Relaxed surfaces of MnAl3Ca2 (P63/mmc)

Miller indices refer to the conventional cell with roughly a = 5.7 Å, c = 8.9 Å. A slab's termination, or an adsorbate's site, needn't be the most stable one. Unless it was free, the lattice is the bulk crystal's, which may come from another functional.

A (10-10) slab (24 Al, 16 Ca and 8 Mn atoms), relaxed in r2SCAN:
48
Lattice="5.7145 0 0 0 8.9267 0 0 0 33.1465" pbc="T T F"
Ca 0 4.899 7.459
Ca 0 8.492 7.459
Al 2.857 6.695 7.584
Al 1.48 2.232 8.487
Al 4.235 2.232 8.487
Mn 2.857 0.014 9.124
Mn 2.857 4.449 9.124
Al 1.449 6.695 9.913
Al 4.266 6.695 9.913
Ca 0 0.506 10.816
Al 2.857 2.232 10.84
Ca 0 3.958 10.816
Ca 2.857 5.012 12.461
Al 0 6.695 12.465
Ca 2.857 8.378 12.461
Al 1.401 2.232 13.297
Al 4.314 2.232 13.297
Mn 0 4.467 14.094
Mn 0 8.924 14.094
Al 1.401 6.695 14.932
Al 4.314 6.695 14.932
Ca 2.857 0.537 15.746
Ca 2.857 3.926 15.746
Al 0 2.232 15.752
Ca 0 5 17.4
Al 2.857 6.695 17.395
Ca 0 8.39 17.4
Al 1.457 2.232 18.215
Al 4.258 2.232 18.215
Mn 2.857 0.003 19.053
Mn 2.857 4.46 19.053
Al 1.456 6.695 19.849
Al 4.258 6.695 19.849
Ca 0 0.548 20.685
Al 2.857 2.232 20.681
Ca 0 3.915 20.685
Ca 2.857 4.969 22.33
Al 0 6.695 22.307
Ca 2.857 8.421 22.33
Al 1.409 2.232 23.233
Al 4.306 2.232 23.233
Mn 0 4.478 24.023
Mn 0 8.912 24.023
Al 1.377 6.695 24.66
Al 4.337 6.695 24.66
Al 0 2.232 25.563
Ca 2.857 0.435 25.686
Ca 2.857 4.028 25.686

A (21-30) slab (36 Al, 24 Ca and 12 Mn atoms), relaxed in r2SCAN:
72
Lattice="8.9267 0 0 0 15.1163 0 0 0 27.4459" pbc="T T F"
Al 2.232 12.662 7.849
Al 6.695 11.07 8.086
Ca 0.423 0.097 8.427
Ca 4.04 0.097 8.427
Al 6.695 13.547 9.029
Mn 0.004 12.031 9.169
Mn 4.459 12.031 9.169
Al 2.232 2.6 9.458
Ca 4.921 8.862 9.516
Ca 8.469 8.862 9.516
Al 2.232 10.565 9.501
Al 6.695 1.013 9.916
Ca 0.451 5.236 10.123
Ca 4.012 5.236 10.123
Al 2.232 13.069 10.495
Al 6.695 3.631 10.713
Al 6.695 11.448 10.76
Mn 4.478 2.118 10.966
Mn 8.912 2.118 10.966
Al 2.232 8.088 11.064
Al 2.232 0.585 11.273
Al 6.695 6.507 11.316
Ca 4.971 14.062 11.725
Ca 8.42 14.062 11.725
Al 2.232 3.244 12.09
Ca 0.532 10.825 12.23
Ca 3.931 10.825 12.23
Al 6.695 9.168 12.404
Al 6.695 1.601 12.578
Mn 4.47 7.541 12.577
Mn 8.92 7.541 12.577
Al 2.232 5.937 12.896
Ca 4.998 4.317 13.337
Ca 8.392 4.317 13.337
Al 2.232 13.483 13.31
Al 6.695 11.917 13.57
Al 2.232 8.586 13.876
Ca 0.535 1.069 14.109
Ca 3.928 1.069 14.109
Al 6.695 7.02 14.136
Al 6.695 14.565 14.55
Al 2.232 3.785 14.868
Mn 0.007 12.962 14.869
Mn 4.457 12.962 14.869
Al 2.232 11.334 15.042
Ca 4.996 9.677 15.216
Ca 8.395 9.677 15.216
Al 6.695 2.142 15.356
Ca 0.507 6.441 15.721
Ca 3.956 6.441 15.721
Al 2.232 13.996 16.13
Al 6.695 4.801 16.173
Al 6.695 12.414 16.381
Mn 0.014 3.268 16.48
Mn 4.449 3.268 16.48
Al 2.232 1.755 16.733
Al 2.232 9.055 16.686
Al 6.695 7.433 16.951
Ca 4.914 0.15 17.323
Ca 8.476 0.15 17.323
Al 2.232 4.373 17.53
Al 6.695 9.937 17.945
Ca 0.457 11.641 17.93
Ca 4.006 11.641 17.93
Al 6.695 2.786 17.988
Mn 4.468 8.471 18.277
Mn 8.923 8.471 18.277
Al 2.232 6.955 18.417
Ca 4.887 5.289 19.02
Ca 8.503 5.289 19.02
Al 2.232 9.432 19.36
Al 6.695 7.841 19.598

A (11-20) slab (24 Al, 16 Ca and 8 Mn atoms), relaxed in r2SCAN:
48
Lattice="8.9267 0 0 0 9.8934 0 0 0 26.3855" pbc="T T F"
Al 6.695 0.735 7.743
Al 2.232 9.158 7.743
Ca 4.927 3.142 8.799
Ca 8.463 3.142 8.799
Ca 0.464 6.751 8.799
Ca 4 6.751 8.799
Mn 0 0 9.006
Mn 4.463 0 9.006
Al 2.232 1.527 9.118
Al 6.695 8.367 9.118
Al 2.232 4.144 10.214
Al 6.695 5.75 10.214
Al 6.695 0.838 10.446
Al 2.232 9.056 10.446
Mn 0 4.947 11.627
Mn 4.463 4.947 11.627
Al 6.695 3.312 11.721
Al 2.232 6.581 11.721
Ca 0.526 1.639 11.83
Ca 3.937 1.639 11.83
Ca 4.99 8.254 11.83
Ca 8.4 8.254 11.83
Al 2.232 4.122 13.074
Al 6.695 5.771 13.074
Al 6.695 0.825 13.312
Al 2.232 9.069 13.312
Ca 4.99 3.307 14.556
Ca 8.4 3.307 14.556
Ca 0.526 6.586 14.556
Ca 3.937 6.586 14.556
Al 2.232 1.634 14.664
Al 6.695 8.259 14.664
Mn 0 0 14.758
Mn 4.463 0 14.758
Al 2.232 4.109 15.939
Al 6.695 5.784 15.939
Al 6.695 0.803 16.171
Al 2.232 9.09 16.171
Al 6.695 3.42 17.267
Al 2.232 6.473 17.267
Mn 0 4.947 17.38
Mn 4.463 4.947 17.38
Ca 0.464 1.804 17.587
Ca 4 1.804 17.587
Ca 4.927 8.089 17.587
Ca 8.463 8.089 17.587
Al 2.232 4.211 18.642
Al 6.695 5.682 18.642

A (20-21) slab (60 Al, 40 Ca and 20 Mn atoms), relaxed in r2SCAN:
120
Lattice="11.4252 0 0 -2.8582 18.5265 0 0 0 27.4556" pbc="T T F"
Ca -0.001 17.617 7.419
Ca 5.741 17.61 7.412
Al 1.449 1.994 7.699
Al 9.995 1.997 7.705
Al 4.34 1.892 7.818
Al 7.118 1.875 7.807
Mn 0.019 4.216 7.808
Al 2.874 15.921 8.03
Al 8.588 15.935 8.017
Ca 0.004 14.169 8.372
Ca 5.728 14.17 8.374
Mn 0.014 0.015 8.898
Mn 2.866 18.473 8.936
Ca 2.866 4.36 9.342
Ca 8.565 4.365 9.332
Ca 0.008 9.018 9.742
Ca 5.72 9.053 9.77
Al 0.014 2.601 10
Al 5.737 2.628 9.982
Al -1.433 11.878 10.081
Al 1.455 11.88 10.088
Al 4.265 11.888 10.087
Al 7.168 11.89 10.089
Mn 2.86 14.19 10.124
Mn 8.579 14.191 10.126
Al 7.156 16.574 10.249
Al -1.426 16.576 10.265
Al 1.432 16.561 10.26
Al 4.302 16.564 10.267
Ca 2.856 0.965 10.425
Ca 8.591 0.967 10.423
Al 2.887 7.368 10.415
Al 8.524 7.373 10.42
Ca 0.007 5.716 10.867
Ca 5.713 5.741 10.906
Mn 2.858 9.926 11.311
Mn 8.573 9.933 11.311
Ca 0.005 14.182 11.891
Ca 5.724 14.185 11.889
Ca 5.708 0.346 12.282
Ca 0 0.351 12.284
Al 1.447 3.26 12.347
Al 7.15 3.267 12.337
Al 4.268 3.271 12.358
Al 9.977 3.259 12.358
Al 2.863 12.514 12.358
Al 8.585 12.514 12.352
Mn 8.563 5.607 12.543
Mn 2.856 5.612 12.553
Al 1.439 7.984 12.662
Al 4.275 7.997 12.694
Al 7.148 7.997 12.694
Al 9.986 7.986 12.665
Al -0.013 17.268 12.742
Al 5.702 17.268 12.736
Ca 0.002 10.861 12.797
Ca 5.718 10.874 12.801
Ca 2.848 15.628 13.146
Ca 8.563 15.629 13.161
Mn 2.86 1.321 13.731
Mn 8.562 1.322 13.726
Ca 0 5.541 14.295
Ca 5.715 5.541 14.311
Al 2.861 3.901 14.72
Al 8.576 3.902 14.715
Ca 2.845 10.296 14.655
Ca 8.561 10.308 14.659
Al -1.423 13.183 14.791
Al 1.415 13.172 14.762
Al 4.288 13.172 14.762
Al 7.124 13.185 14.794
Mn 0 15.562 14.913
Mn 5.707 15.557 14.903
Al -0.022 8.656 15.104
Al 5.7 8.655 15.098
Al -1.414 17.91 15.098
Al 1.413 17.902 15.12
Al 4.295 17.898 15.099
Al 7.116 17.909 15.109
Ca -0.004 2.292 15.172
Ca 5.713 2.297 15.174
Ca 2.839 6.984 15.567
Ca 8.558 6.987 15.565
Mn -0.01 11.237 16.145
Mn 5.705 11.244 16.144
Ca 2.85 15.428 16.55
Ca 8.557 15.453 16.59
Ca 2.83 1.676 17.033
Ca 8.565 1.678 17.031
Al 0.038 13.797 17.036
Al 5.676 13.801 17.041
Al 1.407 4.596 17.208
Al 4.261 4.605 17.19
Al 7.131 4.609 17.197
Al 9.989 4.593 17.192
Mn -0.016 6.978 17.33
Mn 5.703 6.98 17.332
Al -1.429 9.292 17.375
Al 1.395 9.28 17.367
Al 4.298 9.282 17.369
Al 7.108 9.289 17.368
Al 5.685 0.015 17.474
Al 11.407 0.042 17.456
Ca 2.843 12.117 17.685
Ca 8.555 12.151 17.714
Ca -0.002 16.805 18.124
Ca 5.697 16.81 18.114
Mn 5.697 2.696 18.521
Mn -0.018 2.629 18.558
Ca 2.835 7 19.082
Ca 8.559 7 19.084
Al -0.025 5.235 19.439
Al 5.689 5.248 19.426
Al 4.304 0.768 19.649
Al 7.082 0.751 19.639
Mn 8.544 16.954 19.648
Al 1.426 0.646 19.751
Al 9.972 0.649 19.757
Ca 2.822 3.56 20.044
Ca 8.564 3.553 20.037
